Relaxed structures from a DFT study of interstitial O near the interface of amorphous Al2O3 on amorphous InGaZnO4

They can include metastable forms and reference structures, such as a clean host or a free molecule. Learned potentials proposed many of the starting structures, and made any amorphous part.

A periodic cell (Al52Ga20In20O159Zn20), relaxed in r2SCAN:
271
Lattice="11 0 0 0 11 0 0 0 25.6374" pbc="T T T"
O 7.573 9.489 0.214
O 0.267 9.919 0.24
Ga 8.291 3.755 0.334
In 2.565 3.956 0.514
Zn 6.951 0.25 0.704
Zn 3.531 0.537 0.693
O 5.718 7.211 0.709
Ga 5.691 5.313 1.097
O 8.975 5.325 1.114
In 3.574 7.521 1.087
O 1.381 7.721 1.137
In 9.402 9.082 1.057
O 5.846 3.215 1.191
In 10.949 6.141 1.175
O 3.837 5.396 1.322
O 3.069 2.199 1.648
O 9.077 2.656 1.617
Zn 10.982 2.887 1.643
O 3.337 9.807 1.603
O 0.401 0.964 1.74
Zn 1.458 9.641 1.845
O 0.931 4.465 2.18
O 5.824 0.274 2.366
O 9.638 7.542 2.542
O 8.787 10.595 2.465
Ga 5.801 2.106 2.59
O 6.392 5.542 2.882
Zn 8.448 5.812 2.972
Ga 10.363 0.296 3.091
O 4.289 7.691 3.101
Ga 2.839 2.017 3.445
Zn 8.854 2.867 3.522
O 0.394 9.722 3.499
In 4.273 9.869 3.498
O 1.046 6.706 3.707
O 7.162 2.078 3.837
O 4.591 2.672 3.898
Zn 4.983 4.684 3.99
Ga 1.33 4.863 3.978
Ga 10.73 7.974 3.979
In 7.379 10.908 4.146
O 2.904 0.35 4.158
O 9.356 4.543 4.265
Zn 2.867 7.108 4.283
In 6.033 7.312 4.296
O 1.618 2.995 4.358
O 10.098 1.453 4.493
O 6.027 9.375 4.469
O 3.197 5.176 4.57
O 7.93 6.885 5.006
Zn 1.598 10.181 5.035
O 2.953 8.826 5.133
Ga 5.713 2.409 5.513
O 6.169 4.217 5.538
O 8.77 10.05 5.489
Zn 0.113 2.938 5.66
O 10.655 8.113 5.779
O 6.58 0.876 5.95
O 0.842 4.895 5.902
In 8.276 4.977 5.971
O 5.049 6.809 6.12
In 2.782 4.039 6.391
In 9.768 0.531 6.507
O 4.133 2.32 6.586
In 8.668 8.229 6.611
Zn 0.282 6.52 6.743
O 0.825 10.737 6.727
In 3.878 8.282 6.939
O 9.708 2.618 7.023
Zn 2.732 0.914 7.093
O 1.485 2.508 7.166
O 4.138 10.383 7.312
Zn 5.643 5.378 7.367
O 9.399 6.284 7.39
O 1.744 7.662 7.6
In 6.343 10.81 7.681
O 7.42 4.416 7.797
O 7.021 8.796 7.797
Ga 0.804 9.27 7.879
O 3.991 4.499 8.036
O 8.424 0.394 8.158
In 8.075 2.538 8.513
Ga 4.398 2.696 8.547
O 6.063 1.864 8.641
O 10.103 9.019 8.59
In 0.239 3.034 8.79
Zn 8.527 5.498 9.027
O 4.186 8.31 9.049
O 3.312 1.155 9.106
Ga 3.862 10.205 9.223
O 5.921 6.096 9.255
O 1.939 9.742 9.335
O 10.929 1.093 9.502
O 9.438 3.798 9.634
Zn 2.247 7.586 9.569
In 6.297 8.13 9.656
O 5.678 10.385 9.824
O 1.707 3.871 9.979
In 9.338 10.929 10.022
Zn 1.624 0.501 10.085
Ga 9.98 7.881 10.104
O 8.31 7.054 10.21
Ga 4.683 5.258 10.31
O 0.48 6.899 10.345
O 4.544 3.39 10.373
Zn 6.088 1.277 10.561
O 8.044 1.513 10.58
O 3.193 6.382 10.744
Ga 2.881 2.972 11.173
O 9.754 9.341 11.281
In 1.22 5.308 11.563
O 2.19 1.358 11.671
In 9.199 2.848 11.702
O 3.4 9.335 11.805
Zn 7.52 6.26 11.943
O 5.906 8.447 11.932
O 5.431 5.894 11.992
Ga 4.228 7.479 11.952
O 10.985 3.649 12.215
O 5.218 1.21 12.253
O 8.115 4.521 12.362
Zn 5.022 10.305 12.363
O 2.843 4.2 12.513
O 10.129 1.041 12.7
Ga 0.95 1.235 13.006
Ga 9.802 8.898 13.079
O 8.308 7.71 13.197
Ga 2.3 9.088 13.296
Zn 4.353 4.866 13.403
O 0.558 8.249 13.383
O 3.271 7.323 13.488
O 0.62 5.594 13.601
Ga 5.936 2.027 13.701
O 7.793 2.176 13.721
Ga 6.692 8.392 13.747
O 1.528 10.719 13.88
O 5.885 3.839 14.032
Al 0.106 3.971 14.002
Al 7.785 4.04 14.027
O 6.264 10.149 14.034
O 1.031 2.488 14.298
Al 0.667 6.958 14.619
O 9.495 9.912 14.559
In 9.334 1.06 14.722
O 9.485 3.809 14.771
O 7.496 5.534 15.03
O 3.103 9.196 15.092
O 5.74 7.535 15.18
O 4.121 5.647 15.331
Al 3.655 7.469 15.309
O 5.33 1.403 15.381
O 10.216 7.228 15.567
Al 1.932 10.405 15.617
Al 6.212 10.878 15.645
O 1.982 6.743 15.73
Al 5.832 5.583 15.774
O 3.085 3.353 15.852
O 0.687 4.243 16.049
Al 8.667 6.468 16.021
Al 9.825 8.958 16.027
O 7.857 0.333 16.137
Al 1.415 2.483 16.059
Al 2.462 5.011 16.076
O 2.238 0.95 16.304
O 8.183 8.213 16.346
O 10.562 1.861 16.412
Al 4.593 2.685 16.44
O 0.461 9.645 16.365
Al 9.869 3.588 16.602
O 5.523 9.662 16.717
O 5.749 4.019 16.78
Al 6.495 8.133 16.898
O 8.178 2.852 17.056
O 8.977 5.161 17.189
O 6.642 6.309 17.331
O 3.957 7.625 17.283
Al 7.311 4.294 17.58
Al 8.008 1.216 17.664
O 2.739 10.127 17.727
Al 4.206 9.274 17.829
O 2.512 5.185 17.851
O 4.259 1.833 17.95
Al 2.594 0.998 18.145
O 1.542 2.558 18.053
Al 0.975 9.56 18.08
Al 2.716 6.853 18.322
O 6.598 0.061 18.4
O 10.331 3.503 18.474
Al 10.901 1.787 18.642
O 1.352 7.92 18.55
O 10.178 9.085 18.57
O 9.361 0.799 18.705
Al 1.162 4.281 18.655
O 6.683 8.401 18.695
O 0.881 0.195 18.821
O 6.706 1.48 18.893
O 0.132 5.726 18.956
Al 7.182 6.704 19.12
Al 9.457 5.021 19.2
O 7.448 4.685 19.312
O 8.921 6.802 19.319
Al 10.669 7.428 19.278
Al 4.968 1.66 19.582
O 4.52 9.304 19.637
Al 9.458 10.304 19.645
Al 6.364 9.829 19.828
O 3.429 6.716 19.944
O 3.234 0.923 19.963
O 0.433 1.92 20.444
O 1.904 4.208 20.352
O 5.928 6.372 20.35
O 7.978 10.133 20.51
O 5.776 2.897 20.637
Al 0.984 0.206 20.708
Al 4.798 7.731 20.736
O 5.55 0.355 20.766
Al 6.093 4.66 20.862
O 9.733 4.697 20.945
O 2.051 9.737 20.853
Al 3.737 10.463 20.93
O 0.053 7.5 21.011
Al 2.905 5.482 21.086
O 10.431 10.401 21.075
Al 1.293 2.984 21.49
O 6.176 8.762 21.454
Al 6.556 1.66 21.833
O 4.33 4.671 21.755
Al 0.007 5.791 21.796
Al 1.624 8.17 21.778
O 3.592 8.2 22.021
Al 7.576 9.605 22.144
O 1.762 6.287 22.153
O 8.222 2.351 22.259
O 7.164 4.875 22.339
Al 8.844 4.202 22.4
O 1.006 0.478 22.525
O 2.692 2.465 22.526
O 0.418 3.971 22.634
O 3.876 10.93 22.74
Al 10.597 10.259 22.86
O 6.932 0.095 22.968
Al 4.135 3.386 22.955
O 9.047 9.088 22.998
O 9.756 5.943 23.09
O 5.583 2.374 23.179
Al 2.475 0.852 23.304
O 0.747 8.87 23.28
O 5.034 6.463 23.706
Al 4.133 7.915 23.652
Al 6.581 5.771 23.759
Al 9.275 7.473 23.769
Al 5.331 10.834 23.764
Al 8.703 1.748 23.88
O 9.992 0.545 24.175
O 9.301 3.548 24.211
O 7.582 7.18 24.215
Al 0.095 3.938 24.331
O 5.35 9.13 24.261
O 4.055 3.48 24.723
O 2.816 8.066 24.778
O 2.145 0.53 24.964
Al 1.033 8.404 25.018
Al 5.696 2.624 25.054
O 6.704 4.622 25.139
O 7.496 1.943 25.189
O 0.988 5.152 25.217
O 10.264 7.664 25.234
Al 6.545 8.227 25.217
O 5.185 0.796 25.26
O 0.573 2.577 25.346
Al 0.437 0.747 25.502

A periodic cell (Al52Ga20In20O159Zn20, charge -1, net moment 1 μB), relaxed in r2SCAN:
271
Lattice="11 0 0 0 11 0 0 0 25.6374" pbc="T T T"
Ga 8.285 3.763 0.299
O 7.582 9.495 0.26
O 0.286 9.932 0.258
In 2.575 3.955 0.492
Zn 6.875 0.251 0.645
Zn 3.603 0.542 0.706
O 5.716 7.187 0.651
O 8.975 5.346 1.05
Ga 5.691 5.303 1.085
In 3.591 7.534 1.087
O 1.401 7.729 1.14
In 9.424 9.119 1.097
O 5.868 3.249 1.179
In 10.961 6.152 1.169
O 3.836 5.403 1.32
O 3.086 2.225 1.629
O 9.056 2.673 1.584
Zn 10.96 2.889 1.644
O 3.366 9.781 1.57
O 0.418 0.978 1.74
Zn 1.499 9.669 1.837
O 5.646 0.339 2.188
O 0.905 4.458 2.194
O 9.684 7.533 2.53
Ga 5.804 2.112 2.569
O 8.848 10.54 2.614
O 6.404 5.578 2.869
Zn 8.449 5.816 2.897
Ga 10.425 0.326 3.131
O 4.374 7.737 3.09
Ga 2.875 2.035 3.425
In 4.387 9.93 3.43
Zn 8.836 2.868 3.494
O 0.457 9.735 3.497
O 1.118 6.706 3.689
O 7.153 2.012 3.82
O 4.617 2.706 3.888
Ga 10.808 7.97 3.94
Zn 4.999 4.732 4
Ga 1.317 4.847 3.977
O 2.962 0.353 4.098
O 9.286 4.575 4.204
Zn 2.937 7.124 4.269
In 6.116 7.402 4.262
O 10.067 1.549 4.42
O 1.669 2.973 4.394
O 6.18 9.489 4.391
In 7.629 10.989 4.404
O 3.195 5.188 4.56
O 7.991 6.982 4.992
Zn 1.679 10.186 4.997
O 3.051 8.846 5.113
Ga 5.704 2.412 5.515
O 6.172 4.219 5.533
Zn 0.072 2.743 5.665
O 10.751 8.119 5.733
O 8.938 10.214 5.84
O 0.767 4.827 5.852
In 8.258 5.054 5.91
O 6.683 0.986 6.078
O 5.126 6.807 6.059
In 2.732 3.995 6.323
O 4.098 2.299 6.548
In 8.763 8.263 6.628
Zn 0.325 6.491 6.667
O 1.01 10.715 6.751
In 4.013 8.307 6.893
Zn 2.729 0.899 7.082
O 1.448 2.509 7.196
O 9.717 2.461 7.173
In 9.937 0.332 7.283
Zn 5.619 5.344 7.337
O 9.443 6.299 7.316
O 4.188 10.41 7.297
O 1.876 7.56 7.528
O 6.975 8.811 7.677
O 7.463 4.478 7.756
Ga 0.964 9.156 7.769
In 6.364 10.865 7.769
O 3.927 4.504 7.968
O 10.221 8.967 8.36
In 8.005 2.593 8.5
Ga 4.32 2.721 8.528
O 8.308 0.336 8.614
O 5.991 1.945 8.631
In 0.22 3.032 8.818
Zn 8.558 5.617 8.958
O 4.229 8.323 9.008
O 3.227 1.183 9.097
O 5.92 6.061 9.229
Ga 3.859 10.233 9.186
O 1.981 9.706 9.311
O 10.809 0.993 9.391
Zn 2.317 7.57 9.511
In 6.34 8.116 9.518
O 9.486 3.97 9.61
O 5.602 10.498 9.834
Ga 10.076 7.998 9.985
Zn 1.523 0.458 10.051
O 1.597 3.84 10.14
O 8.381 7.194 10.108
O 4.455 3.439 10.35
Ga 4.702 5.283 10.343
O 0.522 6.899 10.264
In 9.177 0.231 10.644
Zn 6.01 1.317 10.592
O 7.857 1.977 10.593
O 3.221 6.438 10.778
Ga 2.878 2.94 11.246
O 10.187 9.413 11.193
In 8.97 3.331 11.592
In 1.353 5.43 11.569
O 6.019 8.369 11.627
O 2.139 1.305 11.665
O 3.395 9.323 11.914
O 5.414 5.899 12.001
Zn 7.393 6.53 11.994
Ga 4.333 7.548 11.981
O 4.982 1.466 12.25
O 7.939 10.746 12.303
O 10.842 3.451 12.381
O 10.202 1.185 12.47
O 8.175 4.903 12.546
O 2.818 4.205 12.568
Zn 4.496 10.683 12.593
Ga 9.961 8.851 12.942
Ga 7.057 9.27 12.895
O 8.335 7.942 13.042
Ga 0.98 1.152 13.085
O 0.618 8.091 13.382
Ga 2.307 8.949 13.408
O 7.666 2.382 13.54
Zn 4.272 5.036 13.485
O 0.424 5.471 13.486
O 3.391 7.263 13.519
Ga 5.801 2.244 13.673
O 1.54 10.632 13.92
O 5.876 10.185 13.988
In 8.785 0.747 14.105
O 5.853 4.01 14.074
Al 7.747 4.2 14.119
Al 0.027 3.883 14.201
O 0.972 2.395 14.365
O 9.656 9.894 14.444
Al 0.569 6.793 14.615
O 9.377 3.749 14.891
O 7.47 5.634 15.134
O 3.088 9.157 15.152
O 5.248 1.525 15.324
O 4.081 5.618 15.425
Al 3.712 7.456 15.41
O 10.143 7.176 15.546
O 5.602 7.526 15.499
O 1.944 6.704 15.641
Al 5.984 10.924 15.602
Al 1.927 10.372 15.715
O 3.039 3.359 15.872
Al 5.807 5.737 15.886
Al 9.848 8.941 15.933
O 7.69 0.326 15.987
O 0.671 4.273 15.962
Al 1.38 2.47 16.139
Al 2.437 5.015 16.108
Al 8.587 6.513 16.2
O 2.246 0.95 16.328
O 8.229 8.323 16.41
O 0.434 9.606 16.415
Al 4.58 2.799 16.457
O 10.64 1.914 16.658
Al 9.754 3.489 16.706
O 5.456 9.783 16.816
O 5.73 4.129 16.853
Al 6.51 8.255 16.888
O 8.046 2.787 17.232
O 8.975 5.109 17.253
O 6.809 6.367 17.427
O 3.848 7.626 17.38
Al 7.897 1.089 17.63
Al 7.292 4.331 17.664
O 2.687 10.124 17.722
O 4.312 1.896 17.925
O 2.446 5.2 17.877
Al 4.146 9.265 17.882
O 1.6 2.595 18.113
Al 0.938 9.56 18.142
Al 2.631 1.036 18.169
Al 2.673 6.839 18.422
O 6.512 0.513 18.601
Al 10.878 1.776 18.558
O 10.33 3.52 18.563
O 1.343 7.931 18.635
O 9.291 0.768 18.677
Al 1.139 4.274 18.735
O 6.712 8.512 18.694
O 10.204 9.088 18.697
O 0.86 0.208 18.851
O 0.13 5.744 19.009
Al 7.214 6.825 19.169
Al 9.459 5.03 19.261
O 7.496 4.693 19.387
O 8.94 6.829 19.386
Al 10.68 7.44 19.365
Al 5.142 1.493 19.457
O 4.539 9.328 19.659
Al 9.461 10.332 19.68
Al 6.379 9.976 19.765
O 3.353 0.867 19.892
O 3.448 6.719 20.006
O 5.949 6.383 20.339
O 1.899 4.233 20.407
O 0.441 1.931 20.453
O 5.978 2.792 20.453
O 7.974 10.156 20.515
Al 0.944 0.224 20.735
Al 6.171 4.616 20.783
Al 4.843 7.753 20.765
O 5.592 0.341 20.862
O 2.026 9.765 20.87
O 9.77 4.711 21.002
Al 3.731 10.447 20.951
Al 2.953 5.466 21.127
O 0.083 7.484 21.093
O 10.398 10.442 21.131
Al 1.298 2.978 21.511
O 6.201 8.748 21.488
O 4.398 4.575 21.659
Al 6.601 1.654 21.806
Al 1.652 8.183 21.812
Al 0.061 5.774 21.864
O 3.607 8.278 22.021
Al 7.59 9.601 22.141
O 1.832 6.292 22.209
O 8.262 2.335 22.254
O 7.186 4.862 22.312
Al 8.853 4.178 22.412
O 2.709 2.447 22.519
O 1.002 0.494 22.56
O 0.468 3.981 22.67
O 3.869 10.928 22.749
Al 4.156 3.363 22.919
Al 10.6 10.264 22.9
O 6.995 0.098 23.005
O 9.058 9.08 23.012
O 5.623 2.402 23.117
O 9.806 5.93 23.16
Al 2.482 0.851 23.327
O 0.769 8.891 23.307
O 5.027 6.464 23.59
Al 4.151 7.933 23.644
Al 6.577 5.778 23.708
Al 5.353 10.835 23.72
Al 9.289 7.469 23.79
Al 8.696 1.713 23.877
O 9.996 0.537 24.211
O 9.308 3.531 24.206
O 7.584 7.177 24.204
Al 0.089 3.955 24.35
O 5.371 9.141 24.27
O 4.074 3.501 24.684
O 2.833 8.059 24.772
O 2.171 0.544 24.992
Al 5.719 2.663 25.012
Al 1.05 8.414 25.034
O 6.69 4.615 25.085
O 5.18 0.838 25.176
O 7.489 1.952 25.174
O 1.003 5.161 25.23
Al 6.574 8.237 25.215
O 10.269 7.692 25.256
O 0.586 2.591 25.352
Al 0.462 0.76 25.515

A periodic cell (Al52Ga20In20O159Zn20, charge -2), relaxed in r2SCAN:
271
Lattice="11 0 0 0 11 0 0 0 25.6374" pbc="T T T"
Ga 8.272 3.762 0.319
O 7.567 9.487 0.255
O 0.272 9.914 0.251
In 2.555 3.941 0.512
Zn 6.854 0.242 0.645
Zn 3.609 0.525 0.732
O 5.701 7.17 0.654
Ga 5.673 5.287 1.107
O 8.95 5.342 1.078
In 3.571 7.518 1.093
O 1.379 7.711 1.135
In 9.409 9.098 1.101
O 5.848 3.235 1.184
In 10.944 6.132 1.193
O 3.817 5.394 1.313
O 3.067 2.209 1.639
O 9.06 2.663 1.579
O 3.348 9.746 1.567
O 0.406 0.953 1.743
Zn 10.961 2.865 1.664
Zn 1.482 9.648 1.844
O 5.576 0.329 2.149
O 0.905 4.438 2.196
O 9.678 7.518 2.535
Ga 5.795 2.089 2.575
O 8.848 10.518 2.601
O 6.389 5.549 2.88
Zn 8.439 5.807 2.948
Ga 10.423 0.296 3.143
O 4.361 7.701 3.092
Ga 2.869 2.011 3.439
In 4.365 9.894 3.438
Zn 8.831 2.846 3.5
O 0.452 9.709 3.506
O 1.105 6.674 3.677
O 7.173 1.949 3.772
O 4.614 2.671 3.899
Zn 5.012 4.698 4.05
Ga 1.319 4.819 3.993
Ga 10.799 7.944 3.954
O 2.933 0.316 4.084
O 9.292 4.542 4.224
Zn 2.927 7.084 4.267
In 6.104 7.368 4.281
O 6.189 9.447 4.321
O 10.062 1.522 4.422
O 1.645 2.949 4.381
In 7.63 10.947 4.402
O 3.196 5.152 4.57
O 7.987 6.938 4.988
Zn 1.667 10.156 5.032
O 3.035 8.807 5.104
Ga 5.675 2.374 5.548
O 6.209 4.156 5.531
Zn 0.062 2.735 5.665
O 10.732 8.089 5.739
O 8.937 10.19 5.84
O 0.786 4.818 5.868
In 8.261 5.012 5.945
O 6.607 0.898 6.02
O 5.115 6.768 6.072
In 2.74 3.976 6.367
O 4.089 2.274 6.565
Zn 0.314 6.473 6.698
In 8.758 8.244 6.664
O 0.98 10.683 6.771
In 3.974 8.263 6.903
Zn 2.725 0.883 7.098
O 9.691 2.495 7.149
O 1.434 2.475 7.171
In 9.921 0.36 7.269
O 9.434 6.277 7.323
O 4.143 10.37 7.272
Zn 5.628 5.368 7.419
O 1.839 7.54 7.555
O 6.967 8.784 7.69
O 7.435 4.502 7.798
Ga 0.935 9.141 7.826
In 6.374 10.853 7.776
O 3.966 4.465 7.974
O 10.196 8.938 8.405
O 8.316 0.379 8.595
O 6.024 1.878 8.645
In 8.001 2.618 8.562
Ga 4.379 2.683 8.59
In 0.228 3.063 8.797
Zn 8.553 5.644 8.999
O 4.174 8.266 8.997
O 3.237 1.155 9.091
Ga 3.823 10.189 9.16
O 5.915 6.084 9.309
O 1.956 9.693 9.342
O 10.823 1.024 9.38
O 9.519 4.011 9.589
Zn 2.3 7.505 9.554
In 6.308 8.164 9.576
O 5.567 10.38 9.765
Zn 1.534 0.469 10.028
O 1.662 3.857 10.046
Ga 10.068 8.017 10.073
O 8.377 7.211 10.156
O 0.506 6.898 10.332
O 4.472 3.439 10.369
Ga 4.705 5.276 10.417
O 7.935 2.06 10.627
In 9.251 0.277 10.678
Zn 6.279 0.978 10.764
O 3.208 6.411 10.844
Ga 2.874 2.949 11.202
O 10.259 9.458 11.243
O 2.122 1.324 11.638
In 9.129 3.342 11.623
In 1.241 5.341 11.617
O 7.564 10.623 11.646
O 6.013 8.243 11.709
O 3.436 9.334 11.938
Zn 7.406 6.554 12.045
O 5.372 5.829 12.109
Ga 4.31 7.481 12.063
O 5.06 1.423 12.28
O 10.96 3.705 12.298
O 8.12 4.863 12.534
O 10.112 1.055 12.601
O 2.787 4.138 12.582
Zn 4.521 10.674 12.658
Ga 7.103 9.339 12.812
Ga 0.915 1.21 13.005
Ga 9.995 9.024 13.015
O 8.397 8.047 13.052
Ga 2.318 9.015 13.406
Zn 4.269 4.87 13.493
O 0.605 8.237 13.521
O 3.312 7.322 13.58
Ga 5.916 2.124 13.718
O 7.764 2.289 13.724
O 0.636 5.597 13.689
O 1.564 10.722 13.9
O 6.008 10.235 14.002
O 5.861 3.908 14.118
Al 0.063 3.99 14.096
Al 7.726 4.164 14.108
O 0.869 2.417 14.352
O 9.54 10.038 14.508
In 9.277 1.165 14.706
Al 0.618 6.94 14.739
O 9.42 3.804 14.858
O 7.449 5.61 15.143
O 3.076 9.206 15.191
O 5.283 1.486 15.391
O 4.041 5.612 15.39
Al 3.69 7.48 15.419
O 5.57 7.514 15.504
O 10.127 7.246 15.604
Al 6.107 10.923 15.634
Al 1.884 10.409 15.671
O 1.948 6.772 15.83
O 3.014 3.354 15.863
Al 5.768 5.726 15.862
Al 9.764 9.01 15.945
O 7.766 0.346 16.146
Al 1.357 2.49 16.099
O 0.64 4.245 16.066
Al 2.423 5.026 16.12
Al 8.565 6.546 16.176
O 2.182 0.964 16.338
Al 4.569 2.786 16.447
O 8.164 8.332 16.409
O 0.39 9.661 16.404
O 10.484 1.878 16.504
Al 9.788 3.588 16.687
O 5.468 9.797 16.822
O 5.685 4.141 16.867
Al 6.457 8.24 16.904
O 8.035 2.845 17.231
O 8.969 5.159 17.252
O 6.776 6.362 17.44
O 3.879 7.656 17.408
Al 7.263 4.385 17.646
Al 7.86 1.167 17.725
O 2.665 10.157 17.762
O 4.25 1.924 17.945
O 2.47 5.181 17.9
Al 4.134 9.308 17.872
O 1.5 2.568 18.086
Al 0.911 9.576 18.125
Al 2.59 1.042 18.168
Al 2.653 6.856 18.38
O 10.299 3.514 18.532
O 6.466 0.556 18.647
Al 10.84 1.788 18.649
O 1.311 7.942 18.61
Al 1.12 4.285 18.702
O 6.687 8.517 18.714
O 10.169 9.105 18.687
O 9.265 0.826 18.753
O 0.808 0.21 18.868
O 0.103 5.744 18.985
Al 7.192 6.834 19.177
Al 9.429 5.042 19.254
Al 10.66 7.448 19.347
O 7.478 4.707 19.383
O 8.92 6.839 19.403
Al 5.089 1.52 19.477
O 4.515 9.357 19.662
Al 9.442 10.341 19.695
Al 6.346 9.989 19.78
O 3.293 0.896 19.916
O 3.409 6.737 19.988
O 5.92 6.388 20.345
O 1.869 4.223 20.388
O 0.411 1.93 20.478
O 5.957 2.805 20.462
O 7.947 10.175 20.523
Al 4.81 7.763 20.749
Al 0.933 0.216 20.751
Al 6.15 4.625 20.785
O 5.54 0.359 20.882
O 2.014 9.761 20.876
O 9.759 4.696 20.986
Al 3.709 10.47 20.955
Al 2.927 5.468 21.095
O 0.074 7.482 21.074
O 10.383 10.435 21.143
Al 1.283 2.985 21.517
O 6.173 8.761 21.484
O 4.365 4.578 21.648
Al 6.575 1.662 21.82
Al 1.639 8.175 21.809
Al 0.039 5.774 21.852
O 3.586 8.255 22.026
Al 7.564 9.603 22.145
O 1.807 6.277 22.195
O 8.244 2.335 22.262
O 7.171 4.864 22.311
Al 8.842 4.185 22.413
O 2.689 2.453 22.529
O 0.991 0.487 22.572
O 0.44 3.979 22.673
O 3.84 10.92 22.758
Al 4.133 3.381 22.928
Al 10.583 10.256 22.913
O 6.961 0.095 23.004
O 9.033 9.076 23.012
O 5.606 2.428 23.121
O 9.77 5.934 23.132
Al 2.467 0.855 23.346
O 0.747 8.874 23.305
O 5.007 6.438 23.597
Al 4.131 7.907 23.647
Al 6.561 5.764 23.72
Al 5.326 10.815 23.723
Al 9.265 7.465 23.79
Al 8.687 1.721 23.888
O 9.979 0.531 24.213
O 9.295 3.534 24.211
O 7.562 7.169 24.206
O 5.349 9.121 24.271
Al 0.079 3.935 24.359
O 4.051 3.499 24.693
O 2.811 8.034 24.769
O 2.166 0.532 25.008
Al 5.701 2.66 25.017
Al 1.03 8.392 25.036
O 6.678 4.602 25.092
O 5.16 0.835 25.16
O 7.473 1.944 25.177
O 0.977 5.149 25.236
Al 6.555 8.226 25.225
O 10.247 7.675 25.253
O 0.575 2.571 25.353
Al 0.455 0.742 25.528
